Relaxed structures: BiTeI on Mo0.75W0.25Se2

In the stack, the two sheets are strained by up to about 3% to share a cell.

The stack (Bi9I9Mo12Se32Te9W4), relaxed in r2SCAN+rVV10:
75
Lattice="13.1493 0 0 -6.5746 11.3876 0 0 0 24.738" pbc="T T F"
Se 0.002 1.902 6.989
Se 3.289 1.9 6.997
Se 6.575 1.899 7
Se 9.859 1.901 6.992
Se -1.644 4.747 6.994
Se 1.644 4.745 6.998
Se 4.931 4.744 6.997
Se 8.218 4.744 6.999
Se -3.284 7.591 6.997
Se -0.002 7.592 6.998
Se 3.285 7.59 6.993
Se 6.575 7.589 6.991
Se -4.928 10.438 6.986
Se -1.643 10.437 6.998
Se 1.64 10.438 6.991
Se 4.93 10.437 6.984
Mo -6.57 11.385 8.648
W 1.644 2.847 8.663
W 8.219 2.847 8.668
Mo -1.644 2.852 8.658
Mo 4.931 2.852 8.67
Mo -3.283 5.691 8.667
Mo -0.005 5.691 8.667
Mo 3.292 5.691 8.667
Mo 6.57 5.691 8.666
Mo -4.931 8.546 8.658
W -1.644 8.541 8.669
Mo 1.644 8.546 8.662
W 4.931 8.541 8.653
Mo -3.292 11.385 8.662
Mo 0.005 11.385 8.667
Mo 3.283 11.385 8.652
Se -0.003 1.891 10.319
Se 3.282 1.895 10.334
Se 6.577 1.897 10.339
Se 9.868 1.892 10.324
Se -1.643 4.74 10.336
Se 1.642 4.742 10.336
Se 4.931 4.747 10.341
Se 8.219 4.745 10.338
Se -3.291 7.595 10.335
Se 0.002 7.593 10.337
Se 3.292 7.598 10.328
Se 6.572 7.6 10.324
Se -4.938 10.44 10.321
Se -1.646 10.439 10.336
Se 1.651 10.439 10.33
Se 4.933 10.44 10.31
I 0.314 2.709 13.961
I 4.696 2.703 13.952
I 9.069 2.706 13.957
I -1.88 6.497 13.951
I 2.499 6.492 13.954
I 6.886 6.488 13.957
I -4.064 10.291 13.961
I 0.305 10.292 13.954
I 4.689 10.289 13.97
Bi 0.311 0.17 16.034
Bi 4.694 0.169 16.028
Bi 9.075 0.17 16.032
Bi -1.881 3.969 16.03
Bi 2.501 3.968 16.028
Bi 6.885 3.967 16.027
Bi -4.071 7.76 16.03
Bi 0.309 7.761 16.029
Bi 4.692 7.76 16.031
Te 2.501 1.435 17.727
Te 6.885 1.435 17.727
Te 11.268 1.436 17.726
Te 0.31 5.231 17.726
Te 4.693 5.231 17.728
Te 9.077 5.231 17.727
Te -1.882 9.027 17.726
Te 2.502 9.027 17.726
Te 6.885 9.027 17.726
